Relaxed structures: Bi4STe5

In Bi4STe5, one Te atom in 15 (site 5 of 5) was replaced by As, Se or Sb. All runs used one cell of 30 atoms, in which the atoms and the lattice relaxed.

Bi4STe5 (P1), relaxed in r2SCAN+D3(BJ):
30
Lattice="0.8955 4.3282 -7.4303 -10.472 -2.1639 0.0246 -0.8976 8.6653 7.4352" pbc="T T T"
Te -7.807 4.331 -5.866
Te -1.187 4.329 -5.102
Bi -5.786 2.165 -4.386
Bi -5.787 6.497 -4.384
Bi 0.321 2.164 -3.577
Bi 0.32 6.495 -3.575
Te -4.254 4.331 -2.904
Te -8.181 2.167 -2.176
Te -8.181 6.498 -2.174
S -1.222 2.167 -1.342
S -1.223 6.498 -1.341
S -1.224 10.829 -1.339
Bi -6.338 0 -0.666
Bi -6.338 4.332 -0.665
Bi -6.339 8.663 -0.663
Bi -0.047 -0.003 -0.012
Bi -0.048 4.328 -0.01
Bi -0.049 8.66 -0.009
Te -4.716 2.166 0.732
Te -4.716 6.498 0.734
Te -4.717 10.829 0.735
Te -8.703 4.334 1.566
Te -8.703 8.665 1.568
Te -2.083 4.332 2.33
Te -2.084 8.663 2.332
Bi -6.683 6.5 3.048
Bi -0.576 6.498 3.857
Te -5.15 4.334 4.528
Te -5.151 8.665 4.53
Te -9.078 6.501 5.258

Bi4STe5 (P1), relaxed in rVV10:
30
Lattice="0.9124 4.4215 -7.5927 -10.3612 -2.2127 0.0611 -0.9111 8.8484 7.5961" pbc="T T T"
Te -7.717 4.422 -5.964
Te -1.24 4.421 -5.219
Bi -5.646 2.209 -4.451
Bi -5.646 6.632 -4.45
Bi 0.281 2.212 -3.648
Bi 0.281 6.635 -3.647
Te -4.092 4.421 -2.932
Te -4.091 8.844 -2.931
Te -8.082 2.211 -2.203
Te -8.082 6.634 -2.202
S -1.314 2.214 -1.376
S -1.313 6.638 -1.375
S -1.313 11.061 -1.374
Bi -6.221 -0.002 -0.654
Bi -6.22 4.421 -0.653
Bi -6.22 8.844 -0.652
Bi -0.106 -0.001 -0.023
Bi -0.105 4.422 -0.022
Bi -0.105 8.846 -0.021
Te -4.569 2.212 0.76
Te -4.569 6.635 0.761
Te -4.568 11.058 0.762
Te -8.629 4.424 1.63
Te -8.629 8.847 1.631
Te -2.152 4.423 2.375
Te -2.152 8.846 2.376
Bi -6.558 6.634 3.144
Bi -0.631 6.637 3.947
Te -5.003 8.846 4.663
Te -8.994 6.636 5.392

Bi4STe5 (P1), relaxed in r2SCAN+D3(BJ)-ATM:
30
Lattice="0.8971 4.333 -7.4392 -10.5287 -2.1666 0.0199 -0.8989 8.6754 7.4444" pbc="T T T"
Te -7.85 4.337 -5.877
Te -1.179 4.334 -5.106
Bi -5.832 2.167 -4.395
Bi -5.833 6.503 -4.393
Bi 0.33 2.166 -3.582
Bi 0.329 6.502 -3.58
Te -4.299 4.336 -2.914
Te -8.225 2.169 -2.181
Te -8.226 6.505 -2.179
S -1.209 2.17 -1.343
S -1.21 6.507 -1.342
S -1.21 10.843 -1.34
Bi -6.379 0 -0.67
Bi -6.379 4.336 -0.669
Bi -6.38 8.673 -0.667
Bi -0.038 4.332 -0.009
Bi -0.039 8.668 -0.008
Te -4.759 2.168 0.733
Te -4.76 6.505 0.734
Te -4.761 10.841 0.736
Te -8.748 4.34 1.564
Te -8.748 8.676 1.565
Te -2.076 4.337 2.335
Te -2.077 8.673 2.336
Bi -6.73 6.507 3.048
Bi -0.568 6.505 3.861
Te -5.196 4.339 4.527
Te -5.197 8.675 4.528
Te -9.124 6.508 5.262
Bi -0.936 8.671 7.433

As substituting for Te (site 5 of 5) in Bi4STe5 (P1), 1 in 15, relaxed in r2SCAN+D3(BJ):
30
Lattice="0.9164 4.2705 -7.3924 -10.3249 -2.192 0.0372 -0.8551 8.6034 7.436" pbc="T T T"
Bi 0.704 4.318 -7.278
Te -7.656 4.232 -5.822
As -1.156 4.312 -5.079
Bi -5.63 2.083 -4.354
Bi -5.599 6.365 -4.324
Bi 0.224 6.324 -3.674
Bi 0.201 2.283 -3.634
Te -4.045 4.206 -2.875
Te -4.091 8.515 -2.832
Te -8.026 2.114 -2.14
Te -7.985 6.368 -2.122
S -1.244 6.439 -1.367
S -1.3 2.226 -1.346
S -1.212 10.737 -1.305
Bi -6.204 -0.053 -0.644
Bi -6.102 4.235 -0.608
Bi -6.219 8.543 -0.641
Bi -0.057 4.314 -0.045
Bi -0.015 8.585 -0.028
Te -4.504 2.042 0.795
Te -4.546 6.396 0.795
Te -4.505 10.68 0.8
Te -8.525 4.249 1.589
Te -8.561 8.558 1.6
Te -2.086 4.349 2.322
Te -2.053 8.624 2.342
Bi -6.591 6.391 3.102
Bi -0.531 6.483 3.897
Te -4.978 8.521 4.57
Te -8.904 6.439 5.29

As substituting for Te (site 5 of 5) in Bi4STe5 (P1), 1 in 15, relaxed in rVV10:
30
Lattice="0.9036 4.3838 -7.5496 -10.2591 -2.233 0.0381 -0.8593 8.8088 7.5789" pbc="T T T"
Bi 0.649 4.418 -7.454
Te -7.631 4.361 -5.939
As -1.24 4.397 -5.172
Bi -5.541 2.157 -4.461
Bi -5.516 6.544 -4.433
Bi 0.148 2.322 -3.688
Bi 0.163 6.464 -3.722
Te -3.93 4.348 -2.97
Te -3.993 8.759 -2.907
Te -7.975 2.177 -2.195
Te -7.943 6.54 -2.182
S -1.38 2.256 -1.35
S -1.331 6.589 -1.374
S -1.307 11.001 -1.327
Bi -6.138 -0.034 -0.659
Bi -6.168 8.776 -0.673
Bi -6.043 4.359 -0.649
Bi -0.097 4.408 -0.035
Bi -0.066 8.785 -0.03
Te -4.406 2.117 0.774
Te -4.452 6.574 0.765
Te -4.409 10.973 0.773
Te -8.491 4.372 1.609
Te -8.532 8.783 1.634
Te -2.133 4.434 2.385
Te -2.11 8.812 2.39
Bi -6.488 6.566 3.146
Bi -0.579 6.626 3.993
Te -4.878 8.76 4.647
Te -8.864 6.603 5.386

As substituting for Te (site 5 of 5) in Bi4STe5 (P1), 1 in 15, relaxed in r2SCAN+D3(BJ)-ATM:
30
Lattice="0.9234 4.2757 -7.4022 -10.3662 -2.1994 0.0391 -0.8558 8.6132 7.4463" pbc="T T T"
Bi 0.719 4.326 -7.287
Te -7.682 4.232 -5.831
As -1.144 4.322 -5.088
Bi -5.658 2.08 -4.356
Bi -5.624 6.367 -4.326
Bi 0.235 6.334 -3.681
Bi 0.207 2.288 -3.641
Te -4.074 4.204 -2.875
Te -4.117 8.518 -2.835
Te -8.056 2.112 -2.139
Te -8.013 6.373 -2.121
S -1.23 6.448 -1.373
S -1.289 2.233 -1.35
S -1.196 10.751 -1.309
Bi -6.232 -0.058 -0.643
Bi -6.129 4.236 -0.604
Bi -6.245 8.547 -0.64
Bi -0.048 4.322 -0.047
Bi -0.004 8.598 -0.03
Te -4.533 2.039 0.802
Te -4.573 6.397 0.802
Te -4.532 10.685 0.807
Te -8.554 4.25 1.592
Te -8.59 8.563 1.603
Te -2.083 4.357 2.324
Te -2.047 8.637 2.344
Bi -6.622 6.393 3.11
Bi -0.528 6.492 3.9
Te -5.006 8.525 4.578
Te -8.935 6.442 5.299

Se substituting for Te (site 5 of 5) in Bi4STe5 (P1), 1 in 15, relaxed in r2SCAN+D3(BJ):
30
Lattice="0.8887 4.315 -7.4157 -10.3945 -2.1606 0.0227 -0.8861 8.6375 7.4204" pbc="T T T"
Bi 0.792 4.322 -7.383
Te -7.753 4.31 -5.857
Se -1 4.321 -5.052
Bi -5.728 2.162 -4.378
Bi -5.73 6.468 -4.38
Bi 0.289 2.211 -3.594
Bi 0.303 6.422 -3.607
Te -4.173 4.313 -2.918
Te -8.112 2.159 -2.167
Te -8.128 6.452 -2.181
S -1.251 6.46 -1.356
S -1.258 2.186 -1.339
S -1.247 10.791 -1.33
Bi -6.269 -0.003 -0.665
Bi -6.25 4.303 -0.668
Bi -6.285 8.643 -0.665
Bi -0.083 4.317 -0.02
Bi -0.071 8.624 -0.021
Te -4.635 2.132 0.741
Te -4.666 6.487 0.738
Te -4.641 10.801 0.736
Te -8.631 4.32 1.563
Te -8.66 8.636 1.559
Te -2.094 4.305 2.321
Te -2.088 8.651 2.327
Bi -6.643 6.472 3.039
Bi -0.584 6.479 3.855
Te -5.096 4.322 4.52
Te -5.087 8.628 4.521
Te -9.067 6.501 5.263

Se substituting for Te (site 5 of 5) in Bi4STe5 (P1), 1 in 15, relaxed in rVV10:
30
Lattice="0.9074 4.4081 -7.5748 -10.2893 -2.2089 0.0611 -0.9019 8.8197 7.5776" pbc="T T T"
Te -7.668 4.403 -5.952
Se -1.085 4.412 -5.172
Bi -5.589 2.207 -4.443
Bi -5.587 6.601 -4.443
Bi 0.243 2.264 -3.669
Bi 0.259 6.556 -3.682
Te -4.006 4.402 -2.95
Te -4.052 8.821 -2.921
Te -8.018 2.203 -2.192
Te -8.031 6.58 -2.205
S -1.351 2.231 -1.373
S -1.338 6.601 -1.391
S -1.332 11.022 -1.366
Bi -6.124 4.385 -0.658
Bi -6.171 8.829 -0.65
Bi -6.156 -0.004 -0.649
Bi -0.164 0.01 0.027
Bi -0.132 4.41 -0.033
Bi -0.118 8.808 -0.036
Te -4.486 2.169 0.776
Te -4.528 6.625 0.769
Te -4.494 11.036 0.768
Te -8.559 4.408 1.625
Te -8.591 8.819 1.624
Te -2.154 4.4 2.367
Te -2.148 8.828 2.371
Bi -6.531 6.607 3.135
Bi -0.628 6.617 3.945
Te -4.95 8.809 4.653
Te -8.998 6.643 5.402

Se substituting for Te (site 5 of 5) in Bi4STe5 (P1), 1 in 15, relaxed in r2SCAN+D3(BJ)-ATM:
30
Lattice="0.8895 4.3198 -7.4231 -10.4502 -2.1628 0.0174 -0.8873 8.6475 7.428" pbc="T T T"
Bi 0.805 4.326 -7.389
Te -7.795 4.316 -5.868
Se -0.988 4.325 -5.054
Bi -5.774 2.165 -4.388
Bi -5.776 6.477 -4.389
Bi 0.298 2.213 -3.596
Bi 0.312 6.428 -3.61
Te -4.218 4.318 -2.928
Te -8.157 2.161 -2.172
Te -8.174 6.461 -2.186
S -1.238 6.466 -1.356
S -1.245 2.189 -1.339
S -1.235 10.805 -1.329
Bi -6.309 -0.004 -0.67
Bi -6.293 4.31 -0.673
Bi -6.327 8.653 -0.67
Bi -0.075 4.322 -0.019
Bi -0.063 8.633 -0.019
Te -4.679 2.136 0.739
Te -4.708 6.494 0.737
Te -4.685 10.812 0.735
Te -8.676 4.327 1.561
Te -8.704 8.645 1.555
Te -2.088 4.308 2.326
Te -2.083 8.662 2.331
Bi -6.688 6.48 3.037
Bi -0.578 6.487 3.858
Te -5.14 4.327 4.517
Te -5.131 8.639 4.517
Te -9.111 6.507 5.265

Sb substituting for Te (site 5 of 5) in Bi4STe5 (P1), 1 in 15, relaxed in r2SCAN+D3(BJ):
30
Lattice="0.8625 4.3194 -7.4168 -10.3116 -2.1733 -0.0079 -0.8508 8.6671 7.4346" pbc="T T T"
Te -7.708 4.315 -5.868
Sb -1.369 4.314 -5.098
Bi -5.663 2.142 -4.428
Bi -5.639 6.478 -4.403
Bi 0.188 2.215 -3.584
Bi 0.17 6.427 -3.588
Te -4.066 4.308 -2.974
Te -8.049 2.165 -2.197
Te -8.009 6.478 -2.176
S -1.293 2.175 -1.311
S -1.264 6.499 -1.303
S -1.241 10.824 -1.312
Bi -6.244 -0.005 -0.684
Bi -6.154 4.335 -0.681
Bi -6.247 8.644 -0.701
Bi -0.161 0.019 0.03
Bi -0.035 4.322 -0.006
Bi -0.031 8.656 -0.001
Te -4.539 2.139 0.71
Te -4.565 6.484 0.703
Te -4.556 10.826 0.71
Te -8.523 4.315 1.524
Te -8.56 8.66 1.57
Te -2.067 4.363 2.359
Te -2.058 8.644 2.357
Bi -6.553 6.495 3.036
Bi -0.534 6.506 3.904
Te -4.996 4.324 4.501
Te -5.004 8.652 4.507
Te -8.866 6.493 5.235

Sb substituting for Te (site 5 of 5) in Bi4STe5 (P1), 1 in 15, relaxed in rVV10:
30
Lattice="0.8657 4.4174 -7.5855 -10.2759 -2.216 0.0044 -0.859 8.8476 7.5936" pbc="T T T"
Te -7.687 4.421 -5.983
Sb -1.407 4.406 -5.205
Bi -5.593 2.194 -4.517
Bi -5.577 6.626 -4.496
Bi 0.166 2.258 -3.663
Bi 0.151 6.573 -3.663
Te -3.97 4.416 -3.031
Te -4.036 8.836 -2.965
Te -8.013 2.213 -2.247
Te -7.985 6.628 -2.229
S -1.353 2.216 -1.336
S -1.338 6.637 -1.334
S -1.323 11.061 -1.348
Bi -6.191 -0.004 -0.691
Bi -6.145 4.431 -0.688
Bi -6.195 8.827 -0.716
Bi -0.168 0.022 0.002
Bi -0.078 4.417 -0.014
Bi -0.09 8.842 -0.016
Te -4.472 2.193 0.709
Te -4.481 6.618 0.705
Te -4.481 11.062 0.711
Te -8.511 4.421 1.574
Te -8.543 8.845 1.622
Te -2.131 4.438 2.394
Te -2.128 8.828 2.395
Bi -6.462 6.64 3.109
Bi -0.598 6.639 3.983
Te -4.913 8.846 4.628
Te -8.849 6.613 5.354

Sb substituting for Te (site 5 of 5) in Bi4STe5 (P1), 1 in 15, relaxed in r2SCAN+D3(BJ)-ATM:
30
Lattice="0.8625 4.3246 -7.4271 -10.3514 -2.1765 -0.0129 -0.8499 8.6771 7.4447" pbc="T T T"
Te -7.739 4.32 -5.882
Sb -1.364 4.32 -5.102
Bi -5.693 2.144 -4.439
Bi -5.67 6.484 -4.414
Bi 0.193 2.218 -3.588
Bi 0.174 6.436 -3.592
Te -4.096 4.312 -2.985
Te -8.081 2.167 -2.203
Te -8.04 6.486 -2.181
S -1.285 2.178 -1.311
S -1.255 6.507 -1.304
S -1.231 10.838 -1.313
Bi -6.274 -0.006 -0.69
Bi -6.18 4.34 -0.686
Bi -6.274 8.653 -0.707
Bi -0.156 0.02 0.031
Bi -0.028 4.327 -0.005
Bi -0.022 8.666 0.002
Te -4.569 2.14 0.708
Te -4.594 6.491 0.702
Te -4.586 10.838 0.709
Te -8.554 4.319 1.52
Te -8.591 8.67 1.567
Te -2.063 4.368 2.365
Te -2.053 8.654 2.362
Bi -6.585 6.503 3.035
Bi -0.53 6.514 3.91
Te -5.028 4.328 4.499
Te -5.035 8.66 4.505
Te -8.896 6.498 5.239
